Relaxed structures: Cmcm TiSi2(010) on Fm-3m HfC(100)

4 cells of TiSi2(010) on 5 of HfC(100), with [001] along [01-3]; the film is strained by +4.0% and +2.8% in the plane and −1.5% along its normal. The learned potential PET-MAD placed the film on the substrate, for up to three pairs of terminations. DFT then relaxed up to 6 Å on each side of the interface, with the rest of the substrate held and the rest of the film rigid, and the same atoms of each slab alone.

The interface (25 C, 25 Hf, 32 Si and 16 Ti atoms), relaxed in r2SCAN+rVV10:
98
Lattice="3.2753 6.5507 0 -6.5507 3.2753 0 0 0 35.84" pbc="T T F"
C -1.639 1.635 6.587
C -4.915 4.91 6.587
C -1.639 4.91 6.587
C 1.636 4.91 6.587
C -1.639 8.185 6.587
Hf -0.001 0 6.668
Hf -3.276 3.275 6.668
Hf -0.001 3.275 6.668
Hf -3.276 6.551 6.668
Hf -0.001 6.551 6.668
Hf -1.637 1.639 8.926
C -3.277 3.273 8.872
C -0.002 3.273 8.872
Hf -4.913 4.914 8.926
Hf -1.637 4.914 8.926
Hf 1.638 4.914 8.926
C -3.277 6.548 8.872
C -0.002 6.548 8.872
C 3.273 6.548 8.872
Hf -1.637 8.189 8.926
Hf 0 0 11.204
C -1.638 1.638 11.204
Hf -3.275 3.275 11.204
Hf 0 3.275 11.204
C -4.913 4.913 11.204
C -1.638 4.913 11.204
C 1.638 4.913 11.204
Hf -3.275 6.551 11.204
Hf 0 6.551 11.204
C -1.638 8.188 11.204
Hf -1.646 1.618 13.502
C -3.252 3.27 13.526
C -0.023 3.281 13.526
Hf -4.913 4.913 13.476
Hf -1.629 4.933 13.502
Hf 1.613 4.92 13.5
C -3.271 6.574 13.529
Hf -1.613 8.181 13.5
C -3.279 9.803 13.529
C 0 6.551 13.566
C -4.913 4.913 15.644
Hf -0.038 3.223 15.729
Hf -3.237 3.328 15.729
Hf -3.322 6.591 15.72
Hf -3.229 9.786 15.72
C -1.571 1.562 15.931
C 1.562 4.843 15.93
C -1.704 4.989 15.931
Hf 0 6.551 15.886
C -1.562 8.258 15.93
Si -4.913 4.913 17.533
Ti -0.916 0.98 18.186
Ti -4.221 2.341 18.196
Ti 0.944 4.21 18.197
Ti -2.361 5.571 18.187
Si -1.638 3.276 18.721
Si 0 6.551 18.737
Si -3.276 8.189 18.742
Si -5.688 3.451 20.046
Si -4.139 6.375 20.046
Si -2.484 1.643 20.271
Si -0.792 4.908 20.271
Ti 1.687 5.716 20.799
Ti -1.687 7.386 20.799
Ti -0.043 2.489 20.854
Ti -3.233 4.062 20.854
Si -0.809 0.816 22.769
Si -4.103 2.453 22.77
Si -1.638 3.276 22.812
Si 0.827 4.099 22.77
Si -4.913 4.913 22.786
Si -2.467 5.735 22.769
Si 0 6.551 22.786
Si -3.275 8.189 22.786
Ti -2.457 1.638 24.749
Ti -5.732 3.276 24.749
Ti -0.819 4.914 24.749
Ti -4.094 6.551 24.749
Si 0.001 2.458 25.327
Si -3.275 4.095 25.327
Si 1.638 5.733 25.327
Si -1.637 7.371 25.327
Si -0.819 0.82 26.941
Si -4.094 2.457 26.941
Si 0.819 4.095 26.941
Si -2.457 5.733 26.941
Ti -1.638 3.274 27.385
Ti -4.913 4.912 27.385
Ti 0 6.55 27.385
Ti -3.276 8.188 27.385
Si -2.45 1.638 29.371
Si -0.001 2.458 29.389
Si -5.726 3.275 29.371
Si -3.276 4.096 29.389
Si -0.813 4.913 29.371
Si 1.637 5.733 29.389
Si -4.088 6.551 29.371
Si -1.639 7.371 29.389

The strained slab of Cmcm TiSi2(010) alone (32 Si and 16 Ti atoms), relaxed in r2SCAN+rVV10:
48
Lattice="3.2753 6.5507 0 -6.5507 3.2753 0 0 0 24" pbc="T T F"
Ti -0.818 0.82 6.465
Ti -4.093 2.458 6.465
Ti 0.82 4.096 6.465
Ti -2.455 5.734 6.465
Si -1.637 3.277 6.582
Si -4.912 4.915 6.575
Si 0.001 6.553 6.573
Si -3.274 8.19 6.579
Si -2.456 1.638 8.311
Si -5.731 3.278 8.311
Si -0.817 4.916 8.311
Si -4.094 6.551 8.311
Ti 0 2.459 8.928
Ti -3.273 4.095 8.928
Ti 1.64 5.733 8.928
Ti -1.638 7.372 8.928
Si -0.818 0.82 10.887
Si -4.093 2.458 10.887
Si -1.637 3.277 10.908
Si 0.82 4.096 10.887
Si -4.912 4.915 10.907
Si -2.455 5.733 10.887
Si 0.001 6.552 10.907
Si -3.274 8.19 10.908
Ti -2.455 1.639 12.856
Ti -5.731 3.277 12.856
Ti -0.818 4.915 12.856
Ti -4.093 6.552 12.856
Si 0.002 2.459 13.433
Si -3.273 4.096 13.433
Si 1.64 5.734 13.433
Si -1.636 7.372 13.433
Si -0.818 0.821 15.047
Si -4.093 2.458 15.047
Si 0.82 4.096 15.047
Si -2.455 5.734 15.047
Ti -1.637 3.276 15.491
Ti -4.912 4.913 15.491
Ti 0.001 6.551 15.491
Ti -3.274 8.189 15.491
Si -2.449 1.639 17.477
Si 0 2.459 17.496
Si -5.724 3.276 17.477
Si -3.275 4.097 17.496
Si -0.811 4.914 17.477
Si 1.638 5.734 17.496
Si -4.087 6.552 17.477
Si -1.637 7.372 17.496

The interface (25 C, 25 Hf, 32 Si and 16 Ti atoms), relaxed in r2SCAN+rVV10:
98
Lattice="3.2753 6.5507 0 -6.5507 3.2753 0 0 0 36" pbc="T T F"
Hf -0.001 0 6.649
C -1.639 1.635 6.568
Hf -3.276 3.275 6.649
Hf -0.001 3.275 6.649
C -4.915 4.91 6.568
C -1.639 4.91 6.568
C 1.636 4.91 6.568
Hf -3.276 6.551 6.649
Hf -0.001 6.551 6.649
C -1.639 8.185 6.568
Hf -1.637 1.639 8.907
C -3.277 3.273 8.853
C -0.002 3.273 8.853
Hf -4.913 4.914 8.907
Hf -1.637 4.914 8.907
Hf 1.638 4.914 8.907
C -3.277 6.548 8.853
C -0.002 6.548 8.853
C 3.273 6.548 8.853
Hf -1.637 8.189 8.907
Hf 0 0 11.185
C -1.638 1.638 11.185
Hf -3.275 3.275 11.185
Hf 0 3.275 11.185
C -4.913 4.913 11.185
C -1.638 4.913 11.185
C 1.638 4.913 11.185
Hf -3.275 6.551 11.185
Hf 0 6.551 11.185
C -1.638 8.188 11.185
C -0.012 0.024 13.513
Hf -1.625 1.635 13.468
C -3.264 3.285 13.519
Hf -4.921 4.93 13.46
Hf -1.635 4.904 13.487
Hf 1.629 4.901 13.487
C -3.285 6.538 13.488
C 0.008 6.547 13.49
Hf -1.639 8.203 13.459
C 0.002 3.257 13.569
Hf -3.304 3.29 15.725
Hf 3.254 6.511 15.734
Hf -3.23 6.591 15.695
Hf -0.036 6.554 15.689
C -1.638 8.22 15.677
C 1.686 4.858 15.849
C -1.588 4.976 15.831
Hf 0.007 3.298 15.873
C -1.718 1.619 16.034
C -4.9 4.876 16.069
Si -1.748 8.28 17.573
Si -3.681 5.047 17.849
Si 1.491 6.951 17.843
Ti 2.172 4.434 18.327
Ti -1.187 5.815 18.395
Ti -5.93 4.304 18.518
Ti -2.636 2.62 18.56
Si -0.207 3.488 18.58
Si -4.361 3.455 20.422
Si 0.568 5.137 20.418
Si -5.165 5.934 20.442
Si -2.724 6.769 20.35
Si -0.282 7.562 20.382
Si -3.525 9.203 20.383
Si -1.103 1.83 20.499
Si -1.923 4.313 20.463
Ti -0.254 3.491 22.437
Ti -3.542 5.131 22.429
Ti 1.367 6.741 22.431
Ti -1.907 8.374 22.41
Si -2.721 2.659 22.973
Si -5.996 4.297 22.973
Si -1.083 5.934 22.973
Si -4.359 7.572 22.973
Si -1.901 4.296 24.528
Si -5.177 5.934 24.528
Si -0.263 7.571 24.528
Si -3.539 9.209 24.528
Ti -1.081 1.839 25.074
Ti -4.357 3.477 25.074
Ti 0.556 5.114 25.074
Ti -2.719 6.752 25.074
Si -2.715 2.66 27.079
Si -0.26 3.479 27.06
Si -5.991 4.298 27.079
Si -3.536 5.117 27.06
Si -1.078 5.935 27.079
Si 1.377 6.754 27.06
Si -4.353 7.573 27.079
Si -1.898 8.392 27.06
Ti -1.902 4.293 29.02
Ti -5.177 5.93 29.02
Ti -0.264 7.568 29.02
Ti -3.539 9.205 29.02
Si -1.082 1.835 29.524
Si -4.357 3.472 29.524
Si 0.556 5.11 29.524
Si -2.72 6.748 29.524

The strained slab of Cmcm TiSi2(010) alone (32 Si and 16 Ti atoms), relaxed in r2SCAN+rVV10:
48
Lattice="3.2753 6.5507 0 -6.5507 3.2753 0 0 0 25.6" pbc="T T F"
Si -0.263 3.493 7.104
Si -3.537 5.132 7.105
Si 1.376 6.77 7.104
Si -1.9 8.406 7.105
Ti -2.719 2.675 7.5
Ti -5.994 4.312 7.5
Ti -1.081 5.95 7.5
Ti -4.357 7.588 7.5
Si -1.081 1.856 9.46
Si -4.356 3.494 9.461
Si -1.9 4.312 9.459
Si 0.557 5.131 9.461
Si -5.175 5.95 9.459
Si -2.719 6.769 9.46
Si -0.262 7.588 9.459
Si -3.537 9.226 9.459
Ti -0.262 3.494 11.449
Ti -3.538 5.132 11.45
Ti 1.375 6.769 11.449
Ti -1.9 8.407 11.45
Si -2.719 2.675 12.028
Si -5.995 4.313 12.028
Si -1.082 5.95 12.028
Si -4.357 7.588 12.028
Si -1.899 4.312 13.583
Si -5.175 5.95 13.583
Si -0.262 7.587 13.583
Si -3.537 9.225 13.583
Ti -1.079 1.855 14.129
Ti -4.355 3.493 14.129
Ti 0.558 5.13 14.129
Ti -2.717 6.768 14.129
Si -2.714 2.676 16.134
Si -0.258 3.495 16.115
Si -5.989 4.314 16.134
Si -3.534 5.133 16.115
Si -1.076 5.951 16.134
Si 1.379 6.77 16.115
Si -4.351 7.589 16.134
Si -1.896 8.408 16.115
Ti -1.9 4.309 18.075
Ti -5.175 5.946 18.075
Ti -0.262 7.584 18.075
Ti -3.538 9.222 18.075
Si -1.08 1.851 18.579
Si -4.355 3.488 18.579
Si 0.558 5.126 18.579
Si -2.718 6.764 18.579

The interface (25 C, 25 Hf, 32 Si and 16 Ti atoms), relaxed in r2SCAN+rVV10:
98
Lattice="3.2753 6.5507 0 -6.5507 3.2753 0 0 0 35.84" pbc="T T F"
C -1.639 1.635 6.701
C -4.915 4.91 6.701
C -1.639 4.91 6.701
C 1.636 4.91 6.701
C -1.639 8.185 6.701
Hf -0.001 0 6.782
Hf -3.276 3.275 6.782
Hf -0.001 3.275 6.782
Hf -3.276 6.551 6.782
Hf -0.001 6.551 6.782
Hf -1.637 1.639 9.04
C -3.277 3.273 8.986
C -0.002 3.273 8.986
Hf -4.913 4.914 9.04
Hf -1.637 4.914 9.04
Hf 1.638 4.914 9.04
C -3.277 6.548 8.986
C -0.002 6.548 8.986
C 3.273 6.548 8.986
Hf -1.637 8.189 9.04
Hf 0 0 11.318
C -1.638 1.638 11.318
Hf -3.275 3.275 11.318
Hf 0 3.275 11.318
C -4.913 4.913 11.318
C -1.638 4.913 11.318
C 1.638 4.913 11.318
Hf -3.275 6.551 11.318
Hf 0 6.551 11.318
C -1.638 8.188 11.318
Hf -1.643 1.642 13.601
Hf -4.913 4.912 13.583
Hf -1.632 4.907 13.601
Hf 1.643 4.919 13.602
Hf -1.642 8.181 13.602
C -3.268 3.275 13.65
C -0.007 3.274 13.651
C -3.276 6.556 13.652
C 0.001 6.55 13.681
C -3.275 9.819 13.652
Hf 0.03 3.245 15.854
Hf -6.52 3.306 15.858
Hf -3.305 3.303 15.854
C -4.912 4.912 15.895
Hf -3.305 6.518 15.855
Hf 0 6.549 15.883
C -1.664 1.649 16.012
C -1.611 4.9 16.007
C 1.653 4.936 16.008
C -1.652 8.162 16.005
Si -1.633 1.497 17.906
Si 1.504 4.899 17.898
Si -1.645 5.047 17.9
Si -1.502 8.193 17.895
Si 0.273 2.859 18.601
Si -6.152 3.552 18.618
Si -3.537 3.671 18.602
Si -3.677 6.253 18.614
Ti -0.002 6.538 19.667
Ti -1.636 3.258 20.274
Ti -3.274 8.175 20.256
Ti -4.91 4.901 20.388
Si -0.877 0.791 20.808
Si -4.08 2.388 20.791
Si 0.806 4.136 20.791
Si -2.394 5.729 20.805
Si -0.016 2.448 22.374
Si -3.256 4.073 22.374
Si 1.638 5.726 22.406
Si -1.635 7.345 22.404
Ti -2.455 1.623 22.905
Ti -5.73 3.261 22.905
Ti -0.817 4.898 22.905
Ti -4.092 6.536 22.905
Si -0.817 0.803 24.882
Si -4.093 2.441 24.882
Si -1.636 3.26 24.866
Si 0.82 4.078 24.882
Si -4.911 4.898 24.866
Si -2.455 5.716 24.882
Si 0.002 6.536 24.866
Si -3.274 8.174 24.866
Ti -0.002 2.437 26.826
Ti -3.277 4.075 26.826
Ti 1.636 5.712 26.826
Ti -1.639 7.35 26.826
Si -2.458 1.624 27.415
Si -5.733 3.261 27.415
Si -0.82 4.899 27.415
Si -4.095 6.537 27.415
Si -1.636 3.262 29.121
Si -4.911 4.899 29.121
Si 0.002 6.537 29.121
Si -3.274 8.175 29.121
Ti -0.819 0.804 29.27
Ti -4.094 2.442 29.27
Ti 0.819 4.08 29.27
Ti -2.457 5.717 29.27

The strained slab of Cmcm TiSi2(010) alone (32 Si and 16 Ti atoms), relaxed in r2SCAN+rVV10:
48
Lattice="3.2753 6.5507 0 -6.5507 3.2753 0 0 0 25.6" pbc="T T F"
Si -2.452 1.61 7.19
Si 0.004 2.429 7.215
Si -5.729 3.248 7.19
Si -3.272 4.066 7.215
Si -0.816 4.885 7.19
Si 1.641 5.704 7.214
Si -4.091 6.523 7.19
Si -1.634 7.342 7.215
Ti -1.635 3.247 9.307
Ti -4.91 4.885 9.307
Ti 0.003 6.522 9.307
Ti -3.272 8.16 9.307
Si -0.816 0.791 9.754
Si -4.091 2.428 9.754
Si 0.822 4.066 9.754
Si -2.453 5.704 9.754
Si 0.003 2.428 11.354
Si -3.272 4.066 11.354
Si 1.641 5.704 11.354
Si -1.635 7.341 11.353
Ti -2.453 1.61 11.938
Ti -5.729 3.247 11.938
Ti -0.816 4.885 11.938
Ti -4.091 6.523 11.938
Si -0.816 0.79 13.916
Si -4.091 2.428 13.916
Si -1.635 3.247 13.899
Si 0.822 4.065 13.916
Si -4.91 4.885 13.899
Si -2.454 5.703 13.916
Si 0.003 6.523 13.899
Si -3.273 8.16 13.899
Ti 0 2.424 15.859
Ti -3.276 4.061 15.859
Ti 1.637 5.699 15.859
Ti -1.638 7.337 15.859
Si -2.457 1.611 16.448
Si -5.732 3.248 16.448
Si -0.819 4.886 16.448
Si -4.094 6.524 16.448
Si -1.635 3.248 18.154
Si -4.91 4.886 18.154
Si 0.003 6.524 18.154
Si -3.273 8.161 18.154
Ti -0.818 0.791 18.303
Ti -4.093 2.429 18.303
Ti 0.82 4.066 18.303
Ti -2.455 5.704 18.303
